Relaxed point defects in LaPZn2N4 (P3121)

Each is one defect in a periodic cell, named by the atoms that it adds and removes. Nearby atoms may have rearranged, and its site needn't be the most stable one. Unless it was free, the lattice is the bulk crystal's, which may come from another functional.

La in place of one N atom (La13N47P12Zn24, charge -4), loosely relaxed in r2SCAN:
96
Lattice="10.2719 0 0 5.136 8.8957 0 0 0 12.6761" pbc="T T T"
La 9.223 7.041 0.05
N 4.075 2.123 0.768
N 9.16 2.174 0.807
N 6.658 6.537 0.817
N 11.784 6.624 0.801
Zn 4.405 4.092 1.087
Zn 12.103 8.58 1.12
Zn 9.546 4.12 1.155
Zn 6.898 8.509 1.186
N 6.321 4.163 2.04
N 11.479 4.195 2.009
N 14.025 8.646 2.046
P 4.448 1.251 2.112
P 9.567 1.262 2.115
P 7.025 5.65 2.133
P 12.159 5.696 2.1
N 8.918 8.632 2.142
N 0.94 1.089 2.227
N 6.088 1.071 2.224
N 3.532 5.521 2.181
N 8.66 5.487 2.272
Zn 1.946 2.715 3.071
Zn 7.122 2.697 3.062
Zn 9.694 7.116 3.132
Zn 4.539 7.16 3.083
N 3.83 2.099 3.383
N 6.406 6.476 3.424
N 11.58 6.496 3.42
N 8.98 2.03 3.452
La 2.23 0.004 4.137
La 7.352 0.031 4.229
La 4.758 4.456 4.185
La 9.936 4.443 4.325
N 6.401 2.412 4.927
N 11.566 2.381 4.989
N 8.996 6.783 4.999
N 14.142 6.907 4.978
Zn 4.562 1.787 5.256
Zn 7.091 6.202 5.324
Zn 12.306 6.192 5.296
Zn 9.684 1.755 5.389
N 8.595 3.41 6.145
N 3.901 0.247 6.178
P 6.953 3.215 6.249
N 3.567 3.352 6.183
N 6.103 7.846 6.193
N 11.296 7.784 6.186
P 1.924 3.21 6.288
N 6.241 4.711 6.29
N 11.548 4.708 6.302
P 9.661 7.62 6.254
P 4.457 7.678 6.314
N 8.911 0.282 6.434
Zn 2.169 0.281 7.033
Zn 4.402 4.785 7.29
Zn 7.017 0.292 7.367
N 1.558 2.316 7.608
N 6.534 2.284 7.559
Zn 8.865 4.894 7.622
N 4.057 6.735 7.607
N 9.286 6.805 7.616
La 11.62 6.191 8.347
La 4.061 1.89 8.467
La 8.91 2.322 8.504
La 6.631 6.395 8.494
N 7.823 8.834 8.939
La 0.511 0.405 9.122
N 4.891 4.38 9.22
N 12.685 8.736 9.249
N 10.128 4.482 9.307
Zn 6.54 3.386 9.437
Zn 11.566 3.061 9.619
Zn 14.036 7.271 9.572
Zn 9.117 7.607 9.604
N 5.615 1.366 10.443
N 13.251 5.734 10.518
P 6.553 0.01 10.564
P 3.973 4.425 10.582
P 9.128 4.571 10.634
N 8.228 5.947 10.58
N 3.034 3.082 10.675
N 8.072 3.3 10.748
N 5.58 7.392 10.707
N 10.76 7.551 10.665
Zn 9.115 1.376 11.415
Zn 3.933 1.371 11.525
Zn 6.543 5.782 11.599
Zn 11.629 5.894 11.576
P 6.177 8.78 11.561
N 7.478 0.173 11.919
N 4.989 4.541 11.877
N 10.124 4.618 11.949
N 7.806 8.817 12.031
La 6.634 2.528 12.597
La 11.671 2.531 12.594
La 4.086 7.058 12.674

La in place of one N atom (La13N47P12Zn24, charge +3, atomic moments summing to 0.6 μB), loosely relaxed in r2SCAN:
96
Lattice="10.2719 0 0 5.136 8.8957 0 0 0 12.6761" pbc="T T T"
La 6.984 2.614 0.193
La 9.163 6.484 0.189
N 9.265 2.059 0.747
N 3.994 2.151 0.758
N 6.572 6.491 0.808
N 11.762 6.55 0.761
Zn 12.019 8.508 1.09
Zn 4.41 4.136 1.176
Zn 9.607 3.932 1.308
Zn 6.886 8.383 1.276
N 8.898 8.588 1.881
N 11.476 4.127 2.006
N 13.985 8.583 2.021
P 4.426 1.217 2.103
P 9.57 1.158 2.113
N 6.255 4.114 2.081
P 12.129 5.653 2.102
N 0.939 0.99 2.207
N 6.061 1.065 2.156
N 3.492 5.504 2.216
P 6.933 5.611 2.165
N 8.584 5.374 2.268
Zn 1.925 2.642 3.092
Zn 4.483 7.119 3.112
Zn 9.62 7.153 3.128
Zn 7.054 2.675 3.203
N 3.797 1.955 3.413
N 8.958 2.024 3.38
N 11.492 6.443 3.408
N 6.369 6.465 3.44
La 12.436 8.85 4.212
La 4.695 4.428 4.255
La 9.896 4.442 4.292
La 7.266 8.887 4.31
N 6.358 2.382 5.026
N 11.501 2.391 4.999
N 8.917 6.89 4.985
N 14.082 6.854 5
Zn 4.499 1.704 5.327
Zn 9.612 1.73 5.298
Zn 7.058 6.175 5.337
Zn 12.212 6.166 5.314
N 3.484 3.345 6.232
N 8.603 3.368 6.226
N 11.181 7.803 6.23
P 1.84 3.175 6.32
P 6.958 3.205 6.325
P 9.536 7.647 6.317
P 14.663 7.658 6.322
N 6.047 7.823 6.294
N 3.726 0.257 6.447
N 8.837 0.266 6.379
N 6.274 4.712 6.397
N 11.437 4.69 6.411
Zn 6.913 0.341 7.292
Zn 4.352 4.783 7.284
Zn 9.497 4.751 7.325
Zn 1.841 0.301 7.401
N 1.472 2.258 7.642
N 3.988 6.74 7.626
N 9.137 6.698 7.607
N 6.574 2.306 7.651
La 4.04 1.908 8.414
La 9.156 1.877 8.366
La 6.565 6.305 8.411
La 11.74 6.328 8.368
N 10.103 4.317 9.214
N 4.961 4.397 9.193
N 12.669 8.831 9.2
N 7.66 8.792 9.411
Zn 11.597 3.015 9.497
Zn 6.532 3.077 9.526
Zn 9.076 7.314 9.479
Zn 14.188 7.559 9.481
N 10.705 1.349 10.399
P 3.906 4.646 10.425
N 13.249 5.958 10.396
P 6.606 0.051 10.526
N 5.612 1.423 10.479
P 9.141 4.394 10.537
N 8.172 5.741 10.495
P 1.357 0.003 10.624
N 8.165 3.071 10.643
N 2.949 3.288 10.575
N 5.544 7.541 10.594
N 10.708 7.629 10.623
Zn 9.083 1.348 11.452
Zn 6.48 5.889 11.516
Zn 11.623 5.901 11.512
Zn 4.558 2.717 11.58
La 3.919 0.186 11.841
N 4.884 4.657 11.819
N 7.542 0.142 11.874
N 10.154 4.476 11.865
La 11.719 2.554 12.605
La 14.294 7.042 12.669

La in place of one N atom (La13N47P12Zn24, charge +1, atomic moments summing to 0.6 μB), loosely relaxed in r2SCAN:
96
Lattice="10.2719 0 0 5.136 8.8957 0 0 0 12.6761" pbc="T T T"
La 14.336 7.076 0.003
La 7.021 2.607 0.22
La 9.122 6.627 0.187
N 9.293 2.072 0.792
N 3.994 2.173 0.793
N 6.559 6.492 0.823
N 11.762 6.563 0.774
Zn 6.829 8.553 1.041
Zn 12.005 8.516 1.084
Zn 9.64 4 1.224
Zn 4.417 4.141 1.178
N 11.486 4.132 2.014
N 8.893 8.608 1.98
N 13.977 8.602 2.047
P 4.431 1.225 2.119
N 6.263 4.113 2.088
P 12.138 5.658 2.103
N 6.073 1.077 2.173
P 9.572 1.178 2.175
N 3.5 5.516 2.214
P 6.939 5.62 2.156
N 8.595 5.398 2.251
N 0.903 0.987 2.382
Zn 1.921 2.655 3.123
Zn 4.497 7.13 3.109
Zn 9.648 7.159 3.136
Zn 7.038 2.682 3.212
N 3.815 2.008 3.423
N 8.913 2.036 3.422
N 11.503 6.437 3.417
N 6.362 6.434 3.454
La 4.7 4.433 4.249
La 7.298 8.859 4.214
La 12.431 8.856 4.207
La 9.883 4.429 4.266
N 6.355 2.379 5.041
N 11.5 2.407 5.018
N 8.94 6.838 4.998
N 14.068 6.854 4.991
Zn 4.489 1.709 5.32
Zn 9.631 1.718 5.31
Zn 7.063 6.172 5.337
Zn 12.207 6.164 5.319
N 3.485 3.346 6.245
N 8.607 3.364 6.235
N 6.039 7.813 6.247
N 11.189 7.799 6.232
P 1.84 3.183 6.332
P 6.963 3.201 6.334
P 9.545 7.63 6.313
P 14.663 7.648 6.308
N 3.74 0.243 6.416
N 8.841 0.259 6.387
N 6.279 4.705 6.404
N 11.441 4.696 6.424
Zn 1.837 0.299 7.324
Zn 6.924 0.332 7.297
Zn 9.506 4.739 7.333
Zn 4.361 4.774 7.295
N 1.474 2.26 7.645
N 3.983 6.73 7.613
N 9.159 6.689 7.61
N 6.58 2.299 7.657
La 4.04 1.875 8.4
La 9.163 1.86 8.392
La 6.565 6.333 8.411
La 11.726 6.325 8.385
N 10.121 4.307 9.231
N 4.959 4.382 9.197
N 7.594 8.743 9.244
N 12.653 8.804 9.209
Zn 11.602 2.986 9.525
Zn 6.54 3.073 9.534
Zn 9.064 7.322 9.486
Zn 14.163 7.526 9.482
N 10.68 1.306 10.347
P 3.905 4.611 10.433
N 13.226 5.909 10.397
P 6.589 0.049 10.545
N 5.646 1.433 10.464
P 9.14 4.396 10.549
N 8.155 5.721 10.454
N 5.532 7.497 10.544
N 2.984 3.221 10.583
N 10.686 7.631 10.638
P 6.503 8.852 10.552
N 8.181 3.061 10.655
Zn 9.124 1.323 11.49
Zn 6.49 5.893 11.522
Zn 11.607 5.904 11.539
Zn 4.629 2.7 11.615
La 3.738 0.274 11.727
N 4.883 4.654 11.821
N 7.555 0.135 11.879
N 10.126 4.514 11.886
La 1.488 2.493 12.644

La in place of one N atom (La13N47P12Zn24, charge +5, atomic moments summing to 0.6 μB), loosely relaxed in r2SCAN:
96
Lattice="10.2719 0 0 5.136 8.8957 0 0 0 12.6761" pbc="T T T"
La 14.288 7.035 0.004
La 6.997 2.595 0.22
La 9.237 6.448 0.204
N 3.982 2.142 0.737
N 9.286 2.059 0.741
N 6.65 6.513 0.749
N 11.762 6.545 0.764
Zn 12.036 8.51 1.103
Zn 4.413 4.131 1.186
Zn 9.565 3.88 1.443
Zn 6.899 8.328 1.446
N 8.949 8.568 1.776
N 11.472 4.135 2.034
N 13.994 8.582 2.019
N 6.071 1.078 2.143
P 4.435 1.209 2.071
P 9.58 1.153 2.107
N 6.258 4.142 2.073
P 6.948 5.63 2.143
P 12.132 5.664 2.118
N 0.956 1 2.194
N 3.494 5.507 2.215
N 8.592 5.385 2.277
Zn 1.928 2.641 3.119
Zn 4.477 7.125 3.124
Zn 9.624 7.179 3.133
Zn 7.054 2.685 3.205
N 3.792 1.911 3.396
N 8.973 2.045 3.363
N 6.392 6.537 3.386
N 11.496 6.463 3.413
La 12.434 8.861 4.219
La 4.687 4.426 4.251
La 9.903 4.467 4.334
La 2.128 0.014 4.354
N 6.363 2.38 5.023
N 11.497 2.387 5.011
N 8.91 6.907 4.983
N 14.094 6.853 5.005
Zn 4.509 1.701 5.31
Zn 9.604 1.734 5.294
Zn 7.049 6.181 5.298
Zn 12.222 6.176 5.311
N 3.484 3.342 6.222
N 8.604 3.365 6.238
N 11.18 7.803 6.229
P 1.842 3.175 6.322
P 6.957 3.206 6.32
P 9.539 7.654 6.317
P 14.663 7.662 6.328
N 6.051 7.818 6.31
N 8.837 0.27 6.39
N 6.271 4.716 6.372
N 11.444 4.692 6.416
N 3.732 0.265 6.455
Zn 1.842 0.324 7.348
Zn 6.9 0.339 7.297
Zn 9.491 4.749 7.333
Zn 4.332 4.79 7.266
N 3.99 6.737 7.628
N 9.136 6.7 7.608
N 1.477 2.256 7.652
N 6.574 2.313 7.655
La 11.735 6.31 8.335
La 4.063 1.932 8.376
La 9.138 1.884 8.355
La 6.571 6.254 8.36
N 10.102 4.312 9.209
N 4.95 4.381 9.184
N 12.608 8.802 9.218
N 7.686 8.795 9.439
Zn 11.617 3.043 9.487
Zn 6.532 3.07 9.538
Zn 9.099 7.261 9.481
Zn 14.125 7.53 9.469
N 10.732 1.359 10.432
P 3.897 4.626 10.419
N 13.23 5.931 10.38
P 6.381 8.857 10.422
N 5.58 1.401 10.52
P 9.145 4.388 10.536
N 8.182 5.746 10.516
N 5.53 7.502 10.542
P 6.59 0.045 10.572
N 8.168 3.066 10.644
N 2.958 3.251 10.596
N 10.644 7.657 10.752
Zn 9.085 1.365 11.465
Zn 6.481 5.835 11.499
Zn 11.636 5.898 11.502
Zn 4.604 2.743 11.607
La 3.794 0.237 11.723
N 4.873 4.675 11.816
N 7.565 0.137 11.886
N 10.163 4.473 11.857
La 11.717 2.671 12.672

La in place of one N atom (La13N47P12Zn24, charge -1, atomic moments summing to 0.6 μB), loosely relaxed in r2SCAN:
96
Lattice="10.2719 0 0 5.136 8.8957 0 0 0 12.6761" pbc="T T T"
La 6.687 2.534 0.033
La 9.246 7.033 0.051
N 4.067 2.145 0.793
N 9.122 2.199 0.842
N 6.601 6.61 0.802
N 11.772 6.634 0.81
Zn 4.405 4.12 1.076
Zn 9.55 4.133 1.12
Zn 6.971 8.566 1.119
Zn 12.081 8.57 1.153
N 6.319 4.197 2.038
N 11.473 4.189 1.997
N 14.01 8.644 2.045
P 4.429 1.25 2.125
P 9.548 1.259 2.125
P 6.999 5.7 2.117
P 12.157 5.694 2.101
N 8.882 8.635 2.085
N 0.925 1.076 2.182
N 3.531 5.537 2.171
N 8.644 5.535 2.211
N 6.067 1.068 2.25
Zn 1.947 2.705 3.047
Zn 7.096 2.717 3.09
Zn 9.672 7.147 3.134
Zn 4.521 7.166 3.094
N 3.801 2.061 3.416
N 6.402 6.509 3.428
N 11.553 6.468 3.434
N 8.962 2.023 3.468
La 2.182 0.018 4.162
La 7.332 0.029 4.243
La 9.916 4.416 4.157
La 4.73 4.465 4.177
N 6.357 2.431 4.944
N 11.522 2.41 4.982
N 9.002 6.848 5.026
N 14.115 6.866 5.006
Zn 4.5 1.799 5.303
Zn 7.092 6.209 5.313
Zn 12.232 6.193 5.331
Zn 9.658 1.762 5.399
N 8.564 3.467 6.133
N 3.481 3.386 6.22
N 6.101 7.815 6.242
N 11.281 7.835 6.243
N 3.845 0.294 6.34
P 1.846 3.189 6.312
P 6.908 3.244 6.25
N 6.227 4.737 6.322
P 4.451 7.641 6.32
P 9.644 7.684 6.3
N 8.922 0.264 6.437
N 11.426 4.701 6.392
Zn 9.501 4.961 7.133
Zn 2.086 0.247 7.18
Zn 4.382 4.783 7.295
Zn 7.072 0.345 7.394
N 1.488 2.243 7.619
N 6.51 2.322 7.578
N 4.059 6.725 7.645
N 9.248 6.826 7.64
La 11.725 6.296 8.446
La 4.04 1.913 8.466
La 8.798 2.638 8.479
La 6.769 6.188 8.467
La 10.266 0.413 8.925
N 4.88 4.326 9.222
N 7.691 8.688 9.229
N 10.139 4.528 9.29
N 12.783 8.723 9.295
Zn 11.508 2.948 9.615
Zn 14.19 7.077 9.635
Zn 9.184 7.489 9.578
Zn 6.371 3.17 9.733
N 5.635 1.352 10.421
P 6.608 0.007 10.582
N 3.023 3.039 10.649
P 3.968 4.377 10.595
P 9.162 4.58 10.645
N 13.257 5.691 10.564
N 8.249 5.934 10.602
N 5.736 7.363 10.576
N 10.804 7.554 10.652
P 6.759 8.788 10.667
N 8.102 3.297 10.753
Zn 9.192 1.291 11.579
Zn 4.014 1.439 11.583
Zn 6.54 5.793 11.604
Zn 11.651 5.883 11.617
N 2.617 0.019 11.948
N 5.018 4.499 11.859
N 10.156 4.614 11.945
N 7.477 0.18 11.956
La 11.678 2.484 12.568
La 14.375 7.112 12.667

La in place of one N atom (La13N47P12Zn24, charge -3, atomic moments summing to 0.6 μB), loosely relaxed in r2SCAN:
96
Lattice="10.2719 0 0 5.136 8.8957 0 0 0 12.6761" pbc="T T T"
La 4.063 7.004 0.016
La 9.191 7.053 0.036
N 4.063 2.115 0.76
N 9.194 2.175 0.795
N 6.661 6.535 0.809
N 11.772 6.626 0.804
Zn 4.412 4.08 1.098
Zn 12.124 8.588 1.097
Zn 9.545 4.124 1.151
Zn 6.905 8.499 1.225
N 6.321 4.16 2.03
N 11.481 4.192 2.016
N 14.029 8.643 2.044
P 4.448 1.245 2.103
P 9.574 1.258 2.112
P 7.025 5.648 2.128
P 12.154 5.699 2.106
N 8.919 8.625 2.128
N 0.947 1.089 2.236
N 6.089 1.071 2.196
N 3.529 5.52 2.178
N 8.661 5.49 2.263
Zn 1.948 2.717 3.099
Zn 7.122 2.697 3.054
Zn 9.694 7.115 3.127
Zn 4.543 7.165 3.09
N 8.979 2.033 3.439
N 3.835 2.091 3.38
N 6.408 6.475 3.42
N 11.579 6.495 3.426
La 2.238 0.002 4.15
La 7.35 0.028 4.219
La 4.759 4.457 4.186
La 9.932 4.448 4.324
N 6.4 2.418 4.919
N 11.565 2.378 5.002
N 8.996 6.79 5.001
N 14.146 6.906 4.986
Zn 4.562 1.789 5.254
Zn 7.092 6.202 5.321
Zn 12.308 6.188 5.299
Zn 9.681 1.753 5.37
N 8.594 3.413 6.142
N 3.913 0.252 6.193
P 6.951 3.218 6.24
N 3.561 3.348 6.196
N 11.298 7.778 6.188
N 6.111 7.852 6.202
P 1.917 3.209 6.301
N 6.239 4.714 6.291
N 11.544 4.708 6.318
P 9.663 7.622 6.256
P 4.462 7.685 6.317
N 8.916 0.289 6.434
Zn 2.184 0.282 7.038
Zn 4.394 4.793 7.288
Zn 7.019 0.285 7.353
N 6.536 2.28 7.55
N 1.547 2.313 7.628
Zn 8.887 4.893 7.613
N 4.074 6.748 7.62
N 9.281 6.808 7.62
La 11.626 6.202 8.342
La 8.898 2.31 8.446
La 4.085 1.895 8.459
La 6.638 6.375 8.478
N 7.831 8.848 8.967
La 0.544 0.399 9.122
N 4.88 4.359 9.217
N 12.701 8.751 9.239
N 10.126 4.479 9.302
Zn 6.564 3.409 9.419
Zn 11.56 3.107 9.625
Zn 14.03 7.264 9.58
Zn 9.124 7.588 9.594
N 5.62 1.364 10.462
N 13.236 5.716 10.511
P 6.576 0.018 10.559
P 3.96 4.409 10.577
P 9.129 4.564 10.631
N 8.216 5.936 10.576
N 3.014 3.063 10.674
N 8.097 3.272 10.733
N 5.548 7.376 10.682
N 10.767 7.566 10.672
Zn 3.912 1.348 11.504
Zn 9.163 1.462 11.464
Zn 6.523 5.775 11.591
Zn 11.615 5.902 11.573
P 6.063 8.73 11.615
N 7.55 0.173 11.888
N 4.976 4.522 11.873
N 10.118 4.628 11.948
N 7.689 8.884 12.046
La 6.624 2.526 12.586
La 11.742 2.569 12.665

La in place of one Zn atom (La13N48P12Zn23, charge +1), loosely relaxed in r2SCAN:
96
Lattice="10.2719 0 0 5.136 8.8957 0 0 0 12.6761" pbc="T T T"
La 11.718 2.608 0
La 6.723 2.701 0.029
La 9.136 6.778 0.084
N 9.196 2.163 0.784
N 6.606 6.562 0.793
N 11.729 6.623 0.787
N 3.979 2.268 0.932
Zn 4.398 4.183 1.115
Zn 12.075 8.598 1.086
Zn 9.559 4.078 1.199
Zn 6.895 8.517 1.224
N 8.913 8.649 1.926
N 11.463 4.193 2.041
N 14.003 8.642 2.005
P 9.554 1.245 2.125
N 6.305 4.177 2.055
P 6.976 5.679 2.135
P 12.125 5.716 2.115
N 6.063 1.113 2.183
P 4.414 1.28 2.17
N 8.631 5.505 2.221
N 3.497 5.563 2.19
N 0.917 1.081 2.253
Zn 1.939 2.695 3.12
Zn 7.07 2.703 3.131
Zn 4.502 7.164 3.09
Zn 9.639 7.196 3.118
N 8.944 2.055 3.426
N 6.385 6.495 3.434
N 11.518 6.503 3.434
N 3.798 1.96 3.524
La 7.32 0.003 4.207
La 4.725 4.444 4.227
La 2.151 0.026 4.279
La 9.903 4.474 4.258
N 6.385 2.419 5.005
N 11.514 2.421 5.018
N 8.947 6.892 5.01
N 14.112 6.876 4.988
Zn 9.636 1.758 5.319
Zn 7.074 6.201 5.331
Zn 12.23 6.205 5.332
Zn 4.526 1.732 5.375
N 3.5 3.373 6.246
N 8.645 3.397 6.222
N 11.206 7.819 6.243
P 1.854 3.205 6.333
P 7.002 3.215 6.31
P 4.426 7.653 6.324
P 9.563 7.66 6.34
N 6.08 7.828 6.295
N 8.885 0.268 6.397
N 6.309 4.718 6.399
N 11.458 4.722 6.422
N 3.744 0.264 6.463
Zn 6.977 0.321 7.313
Zn 4.398 4.773 7.312
Zn 9.539 4.764 7.341
Zn 1.859 0.321 7.412
N 6.641 2.3 7.626
N 4.028 6.705 7.61
N 1.48 2.29 7.653
N 9.179 6.727 7.653
La 4.093 1.932 8.408
La 9.19 1.867 8.406
La 6.627 6.3 8.421
La 11.76 6.298 8.421
N 4.985 4.329 9.232
N 12.756 8.672 9.176
N 10.146 4.334 9.254
N 7.614 8.825 9.388
Zn 6.57 3.096 9.508
Zn 9.088 7.431 9.544
Zn 14.212 7.382 9.504
Zn 11.654 2.998 9.552
N 5.805 1.4 10.254
N 10.637 1.323 10.352
P 6.674 0.031 10.47
N 8.189 5.807 10.492
N 13.283 5.756 10.469
N 5.569 7.487 10.538
N 3.056 3.053 10.637
P 3.992 4.418 10.559
P 9.158 4.461 10.563
P 6.431 8.882 10.561
N 8.181 3.143 10.661
N 10.715 7.668 10.697
Zn 9.074 1.444 11.529
Zn 6.482 5.871 11.518
Zn 11.645 5.912 11.553
La 4.093 0.906 11.705
N 7.573 0.165 11.85
N 4.993 4.564 11.874
N 10.127 4.585 11.908
N 1.982 0.146 12.015
La 14.321 7.05 12.647

La in place of one Zn atom (La13N48P12Zn23, charge +2, atomic moments summing to 0.8 μB), loosely relaxed in r2SCAN:
96
Lattice="10.2719 0 0 5.136 8.8957 0 0 0 12.6761" pbc="T T T"
La 11.713 2.619 0.018
La 6.734 2.713 0.048
La 9.145 6.773 0.09
N 9.195 2.167 0.786
N 6.604 6.56 0.793
N 11.729 6.621 0.786
N 3.994 2.261 0.915
Zn 4.393 4.182 1.112
Zn 12.075 8.592 1.09
Zn 9.551 4.087 1.204
Zn 6.896 8.51 1.232
N 8.914 8.649 1.923
N 11.46 4.191 2.042
N 14.005 8.642 2.004
P 9.551 1.246 2.123
N 6.302 4.181 2.062
P 6.976 5.683 2.141
P 12.123 5.715 2.114
N 0.919 1.084 2.242
N 6.065 1.115 2.178
P 4.417 1.278 2.163
N 8.628 5.511 2.228
N 3.495 5.558 2.191
Zn 1.937 2.697 3.125
Zn 7.072 2.708 3.14
Zn 4.499 7.164 3.092
Zn 9.636 7.196 3.122
N 8.942 2.047 3.428
N 6.386 6.507 3.435
N 11.517 6.505 3.431
N 3.797 1.962 3.514
La 4.714 4.453 4.222
La 12.448 8.893 4.215
La 2.15 0.026 4.29
La 9.901 4.476 4.255
N 6.384 2.415 5.011
N 11.514 2.415 5.022
N 8.944 6.89 5.013
N 14.108 6.876 4.99
Zn 9.634 1.758 5.321
Zn 7.072 6.2 5.332
Zn 12.226 6.204 5.33
Zn 4.525 1.73 5.363
N 3.5 3.375 6.24
N 8.641 3.397 6.221
N 11.204 7.816 6.25
P 1.853 3.203 6.333
P 7.002 3.215 6.313
P 4.423 7.657 6.324
P 9.561 7.659 6.342
N 6.077 7.825 6.303
N 8.882 0.27 6.399
N 6.309 4.717 6.403
N 11.456 4.718 6.417
N 3.744 0.266 6.463
Zn 6.976 0.318 7.312
Zn 4.396 4.781 7.304
Zn 9.537 4.761 7.34
Zn 1.856 0.317 7.408
N 6.645 2.297 7.632
N 4.022 6.71 7.61
N 1.485 2.287 7.656
N 9.176 6.725 7.653
La 4.083 1.948 8.367
La 9.199 1.872 8.401
La 6.632 6.296 8.417
La 11.758 6.283 8.413
N 4.986 4.332 9.224
N 12.756 8.675 9.179
N 10.143 4.331 9.252
N 7.626 8.837 9.397
Zn 6.569 3.107 9.51
Zn 9.093 7.426 9.543
Zn 14.217 7.376 9.499
Zn 11.648 3.002 9.553
N 5.825 1.393 10.251
N 10.648 1.322 10.378
P 6.684 0.013 10.484
N 8.19 5.802 10.492
N 13.282 5.761 10.467
N 5.571 7.49 10.543
N 3.055 3.065 10.623
P 3.995 4.427 10.553
P 9.159 4.455 10.565
P 6.436 8.878 10.557
N 8.179 3.138 10.662
N 10.713 7.67 10.705
Zn 9.072 1.447 11.536
Zn 6.485 5.867 11.519
La 4.069 0.968 11.647
Zn 11.646 5.904 11.557
N 7.58 0.155 11.856
N 4.994 4.561 11.871
N 10.13 4.578 11.909
N 2.009 0.106 12.019
La 14.314 7.042 12.653

Zn in place of one N atom (La12N47P12Zn25, charge +1), loosely relaxed in r2SCAN:
96
Lattice="10.2719 0 0 5.136 8.8957 0 0 0 12.6761" pbc="T T T"
La 6.7 2.619 0.044
La 11.755 2.609 0.026
La 9.416 6.89 0.166
N 9.209 2.15 0.769
N 6.652 6.605 0.76
N 11.816 6.6 0.777
N 4.042 2.229 0.865
Zn 4.429 4.164 1.129
Zn 12.127 8.6 1.096
Zn 9.539 4.074 1.169
Zn 6.968 8.445 1.393
N 6.331 4.203 2.046
N 11.48 4.174 2.01
N 14.034 8.634 2.001
P 9.573 1.237 2.101
P 7.016 5.698 2.117
P 12.162 5.687 2.116
N 8.902 8.632 2.092
N 0.956 1.081 2.191
N 6.081 1.082 2.198
P 4.436 1.26 2.151
N 3.525 5.527 2.219
N 8.657 5.504 2.231
Zn 1.955 2.697 3.123
Zn 7.077 2.702 3.128
Zn 4.512 7.154 3.088
Zn 9.651 7.17 3.203
N 8.969 2.041 3.411
N 11.526 6.471 3.423
N 6.419 6.556 3.395
N 3.83 2.033 3.478
La 4.724 4.447 4.231
La 12.448 8.885 4.213
La 2.192 0.036 4.316
La 9.896 4.443 4.251
N 6.383 2.412 5.003
N 11.51 2.412 5.018
N 14.083 6.876 4.969
N 8.93 6.856 5.051
Zn 9.626 1.743 5.321
Zn 7.045 6.205 5.317
Zn 12.216 6.191 5.343
Zn 4.523 1.746 5.38
N 3.487 3.362 6.247
N 8.613 3.392 6.233
N 11.179 7.814 6.24
P 6.967 3.217 6.316
P 12.117 3.203 6.34
P 14.664 7.645 6.309
N 6.043 7.816 6.266
N 8.852 0.264 6.396
N 6.28 4.722 6.39
N 11.429 4.711 6.416
P 9.539 7.651 6.363
N 3.725 0.267 6.451
Zn 1.793 0.328 7.343
Zn 6.926 0.322 7.316
Zn 4.361 4.754 7.332
Zn 9.502 4.78 7.341
N 6.588 2.301 7.635
N 3.977 6.7 7.588
N 1.466 2.285 7.655
N 9.162 6.753 7.696
La 9.122 1.903 8.391
La 6.606 6.286 8.426
La 11.683 6.324 8.432
La 4.046 1.85 8.493
N 4.959 4.286 9.229
N 10.115 4.333 9.248
N 12.671 8.765 9.204
N 7.447 8.738 9.261
Zn 6.517 3.048 9.549
Zn 11.622 3.016 9.541
Zn 14.091 7.405 9.45
Zn 9.052 7.483 9.658
N 10.553 1.349 10.31
N 5.694 1.393 10.447
N 13.274 5.747 10.43
P 6.241 8.851 10.408
P 6.593 0.01 10.55
N 8.189 5.817 10.517
N 5.433 7.44 10.481
P 3.99 4.44 10.552
P 9.143 4.464 10.573
N 3.018 3.084 10.674
N 8.146 3.156 10.671
N 10.777 7.555 10.651
Zn 9.034 1.456 11.526
Zn 11.674 5.841 11.512
Zn 6.517 5.856 11.543
Zn 4.203 1.644 11.647
Zn 7.876 8.856 11.783
N 7.582 0.125 11.871
N 10.153 4.549 11.895
N 4.981 4.576 11.874
La 14.321 7.032 12.63
